Relaxed structures: F-43m AlAs(100) on F-43m BN(100)

4 cells of AlAs(100) on 10 of BN(100), with [011] along [02-1]; the film is strained by +0.7% and +0.7% in the plane and −0.8% along its normal. The learned potential PET-MAD placed the film on the substrate, for up to three pairs of terminations. DFT then relaxed up to 6 Å on each side of the interface, with the rest of the substrate held and the rest of the film rigid, and the same atoms of each slab alone.

The interface (28 Al, 28 As, 80 B and 80 N atoms), relaxed in r2SCAN+rVV10:
216
Lattice="-2.5531 7.6592 0 -7.6592 -2.5531 0 0 0 46.08" pbc="T T F"
B -5.109 0.002 6.753
B -0.003 0.002 6.753
B -7.662 2.555 6.753
B -2.556 2.555 6.753
B -5.109 5.108 6.753
N -7.661 -1.284 7.137
N -5.107 -1.267 7.134
N -7.66 1.286 7.134
N -5.107 1.27 7.137
N -2.554 1.286 7.134
N -7.661 3.823 7.137
N -5.107 3.839 7.134
N -2.554 3.823 7.137
N -5.107 6.376 7.137
N -2.554 6.392 7.134
B -6.383 -1.276 8.041
B -3.828 -1.276 8.041
B -6.382 1.277 8.041
B -3.83 1.277 8.041
B -1.276 1.277 8.041
B -8.935 3.831 8.041
B -6.383 3.83 8.041
B -3.828 3.83 8.041
B -1.277 3.83 8.041
B -3.83 6.383 8.041
N -6.395 0 8.948
N -3.817 0 8.949
N -1.289 0 8.948
N -8.948 2.553 8.948
N -6.37 2.553 8.949
N -3.842 2.553 8.948
N -1.264 2.553 8.949
N -8.923 5.106 8.949
N -6.395 5.106 8.948
N -3.817 5.106 8.949
B -7.658 0.001 9.855
B -5.106 0 9.855
B -2.552 0.001 9.855
B 0 0 9.855
B -7.659 2.553 9.855
B -5.105 2.554 9.855
B -2.553 2.553 9.855
B -7.658 5.107 9.855
B -5.106 5.106 9.855
B -2.552 5.107 9.855
N -7.659 -1.276 10.745
N -5.106 -1.276 10.745
N -7.659 1.276 10.745
N -5.106 1.277 10.745
N -2.553 1.276 10.745
N -7.659 3.83 10.745
N -5.106 3.83 10.745
N -2.553 3.83 10.745
N -5.106 6.383 10.745
N -2.553 6.383 10.745
B -6.383 -1.276 11.648
B -3.83 -1.276 11.648
B -6.383 1.276 11.648
B -3.83 1.276 11.648
B -1.276 1.277 11.648
B -8.936 3.83 11.648
B -6.383 3.83 11.648
B -3.83 3.83 11.648
B -1.276 3.83 11.648
B -3.83 6.383 11.648
N -6.383 0 12.55
N -3.83 0 12.55
N -1.276 0 12.55
N -8.936 2.553 12.55
N -6.383 2.553 12.55
N -3.83 2.553 12.55
N -1.276 2.553 12.55
N -8.936 5.106 12.55
N -6.383 5.106 12.55
N -3.83 5.106 12.55
B -7.659 0 13.453
B -5.106 0 13.453
B -2.553 0 13.453
B 0 0 13.453
B -7.659 2.553 13.453
B -5.106 2.553 13.453
B -2.553 2.553 13.453
B -7.659 5.106 13.453
B -5.106 5.106 13.453
B -2.553 5.106 13.453
N -7.659 -1.276 14.355
N -5.106 -1.276 14.355
N -7.659 1.276 14.355
N -5.106 1.277 14.355
N -2.553 1.276 14.355
N -7.659 3.83 14.355
N -5.106 3.83 14.355
N -2.553 3.83 14.355
N -5.106 6.383 14.355
N -2.553 6.383 14.355
B -6.383 -1.276 15.258
B -3.83 -1.276 15.258
B -6.383 1.276 15.258
B -3.83 1.276 15.258
B -1.276 1.277 15.258
B -8.936 3.83 15.258
B -6.383 3.83 15.258
B -3.83 3.83 15.258
B -1.276 3.83 15.258
B -3.83 6.383 15.258
N -6.383 0 16.161
N -3.83 0 16.161
N -1.276 0 16.161
N -8.936 2.553 16.161
N -6.383 2.553 16.161
N -3.83 2.553 16.161
N -1.276 2.553 16.161
N -8.936 5.106 16.161
N -6.383 5.106 16.161
N -3.83 5.106 16.161
B -7.652 0.001 17.069
B -5.112 0 17.066
B -2.557 0.003 17.053
B -7.659 2.548 17.064
B -5.109 2.559 17.068
B -2.558 2.564 17.059
B -10.206 5.105 17.055
B -7.664 5.1 17.062
B -5.104 5.1 17.051
B -2.548 5.104 17.065
N -7.642 -1.288 17.949
N -5.103 6.376 17.939
N -5.109 -1.252 17.964
N -7.659 1.292 17.996
N -5.123 1.259 18.006
N -2.571 1.291 17.95
N -7.659 3.798 17.958
N -5.104 3.831 17.954
N -2.557 3.829 17.962
N -2.539 6.393 17.953
B -1.266 1.317 18.824
B -6.361 3.848 18.847
B -6.364 6.313 18.812
B -6.396 -1.319 18.891
B -6.406 1.267 18.912
B -3.825 1.348 18.875
B -8.937 3.848 18.874
B -1.322 3.812 18.898
B -3.826 3.855 18.903
B -3.818 6.364 18.856
N -1.278 0.03 19.685
N -1.266 2.532 19.695
N -6.384 5.099 19.662
N -3.797 5.13 19.749
N -9.023 2.567 19.841
N -3.885 2.573 19.763
N -8.858 5.096 19.781
N -6.463 -0.051 19.897
N -3.79 -0.025 19.855
N -6.353 2.565 19.873
B -2.471 -0.012 20.203
B -7.579 5.073 20.371
B -7.811 -0.046 20.511
B -5.047 2.523 20.499
B -2.655 5.328 20.516
Al -5.091 -0.23 21.191
Al -7.751 2.628 21.192
As -2.835 6.472 22.291
As -8.347 0.484 22.432
As -6.999 5.178 22.433
As -4.93 1.778 22.517
Al -2.848 2.236 23.713
Al -4.618 5.76 23.68
Al -8.772 4.553 23.922
Al -6.726 0.971 24.089
As -2.529 0.159 25.113
As -3.824 3.978 25.222
As -6.391 -1.094 25.362
As -7.684 2.82 25.352
Al -4.417 -0.44 26.664
Al -0.69 0.818 26.68
Al -5.724 3.389 26.698
Al -1.942 4.653 26.691
As -5.109 1.467 28.093
As -1.28 2.743 28.093
As -6.386 5.296 28.093
As -2.556 6.573 28.093
Al -7.024 0.828 29.5
Al -3.194 2.105 29.5
Al -8.3 4.658 29.5
Al -4.471 5.935 29.5
As -6.386 -1.086 30.906
As -2.556 0.19 30.906
As -7.662 2.743 30.906
As -3.833 4.02 30.906
Al -4.471 -0.448 32.312
Al -0.641 0.828 32.312
Al -5.747 3.382 32.312
Al -1.918 4.658 32.312
As -5.109 1.467 33.718
As -1.28 2.743 33.718
As -6.386 5.296 33.718
As -2.556 6.573 33.718
Al -7.024 0.828 35.124
Al -3.194 2.105 35.124
Al -8.3 4.658 35.124
Al -4.471 5.935 35.124
As -6.381 -1.101 36.527
As -2.561 0.205 36.525
As -7.667 2.759 36.525
As -3.828 4.005 36.527
Al -4.47 -0.441 37.964
Al -0.645 0.833 37.965
Al -5.751 3.386 37.965
Al -1.917 4.665 37.964
Al -3.193 2.117 39.226
Al -8.3 4.67 39.226
As -5.362 1.387 39.422
As -1.021 2.835 39.423
As -6.127 5.388 39.423
As -2.809 6.493 39.422

The strained slab of F-43m AlAs(100) alone (28 Al and 28 As atoms), relaxed in r2SCAN+rVV10:
56
Lattice="-2.5531 7.6592 0 -7.6592 -2.5531 0 0 0 30.24" pbc="T T F"
As -5.448 1.844 6.563
As -1.442 2.589 6.563
As -6.548 5.142 6.563
As -2.895 6.95 6.563
Al -4.723 -0.338 6.665
Al -2.171 4.768 6.667
Al -7.275 0.941 8.054
Al -3.444 2.216 8.054
Al -8.551 4.77 8.054
Al -4.722 6.047 8.054
As -6.625 -0.97 9.495
As -2.816 0.3 9.496
As -7.922 2.853 9.495
As -4.072 4.136 9.495
Al -4.72 -0.335 10.91
Al -0.89 0.941 10.895
Al -5.997 3.494 10.895
Al -2.167 4.771 10.91
As -5.358 1.58 12.309
As -1.528 2.856 12.309
As -6.635 5.409 12.309
As -2.805 6.686 12.309
Al -7.273 0.941 13.716
Al -3.443 2.218 13.716
Al -8.549 4.771 13.716
Al -4.72 6.047 13.716
As -6.635 -0.974 15.122
As -2.805 0.303 15.122
As -7.911 2.856 15.122
As -4.081 4.133 15.122
Al -4.72 -0.335 16.528
Al -0.89 0.941 16.528
Al -5.996 3.494 16.528
Al -2.167 4.771 16.528
As -5.358 1.58 17.934
As -1.528 2.856 17.934
As -6.635 5.409 17.934
As -2.805 6.686 17.934
Al -7.273 0.941 19.34
Al -3.443 2.218 19.34
Al -8.549 4.771 19.34
Al -4.72 6.047 19.34
As -6.63 -0.989 20.743
As -2.81 0.318 20.741
As -7.916 2.871 20.741
As -4.077 4.117 20.743
Al -4.718 -0.329 22.18
Al -0.893 0.946 22.181
Al -6 3.499 22.181
Al -2.166 4.777 22.18
Al -3.442 2.23 23.442
Al -8.548 4.783 23.442
As -5.611 1.5 23.638
As -1.27 2.948 23.64
As -6.376 5.501 23.64
As -3.058 6.606 23.638

The strained slab of F-43m AlAs(100) alone (28 Al and 28 As atoms), relaxed in r2SCAN+rVV10:
56
Lattice="-2.5531 7.6592 0 -7.6592 -2.5531 0 0 0 33.6" pbc="T T F"
As -1.893 1.009 6.657
As -6.847 3.612 6.656
Al -1.359 -0.367 8.424
Al -6.445 2.192 8.423
Al -2.292 2.429 8.425
Al -7.377 4.989 8.424
As -8.196 1.032 9.727
As -4.369 2.309 9.75
As -9.474 4.862 9.727
As -5.643 6.139 9.749
Al -7.532 -0.874 11.16
Al -3.747 0.388 11.174
Al -8.86 2.939 11.16
Al -4.985 4.231 11.174
As -5.642 -0.247 12.588
As -1.806 1.032 12.565
As -6.923 3.581 12.565
As -3.087 4.86 12.588
Al -6.279 1.668 13.983
Al -2.45 2.944 13.983
Al -7.556 5.497 13.983
Al -3.726 6.774 13.983
As -8.194 1.03 15.389
As -4.364 2.306 15.389
As -9.47 4.859 15.389
As -5.641 6.136 15.389
Al -7.556 -0.885 16.795
Al -3.726 0.391 16.795
Al -8.832 2.944 16.795
Al -5.003 4.221 16.795
As -5.641 -0.247 18.201
As -1.811 1.03 18.201
As -6.917 3.583 18.201
As -3.088 4.859 18.201
Al -6.279 1.668 19.608
Al -2.45 2.944 19.608
Al -7.556 5.497 19.608
Al -3.726 6.774 19.608
As -8.194 1.03 21.014
As -4.364 2.306 21.014
As -9.47 4.859 21.014
As -5.641 6.136 21.014
Al -7.552 -0.909 22.416
Al -3.736 0.414 22.415
Al -8.842 2.967 22.415
Al -4.999 4.197 22.416
As -5.644 -0.244 23.832
As -1.816 1.032 23.835
As -6.922 3.585 23.835
As -3.091 4.862 23.832
Al -6.791 1.501 25.135
Al -1.952 3.115 25.134
Al -7.058 5.668 25.134
Al -4.238 6.607 25.135
As -8.204 1.035 26.922
As -5.651 6.142 26.922
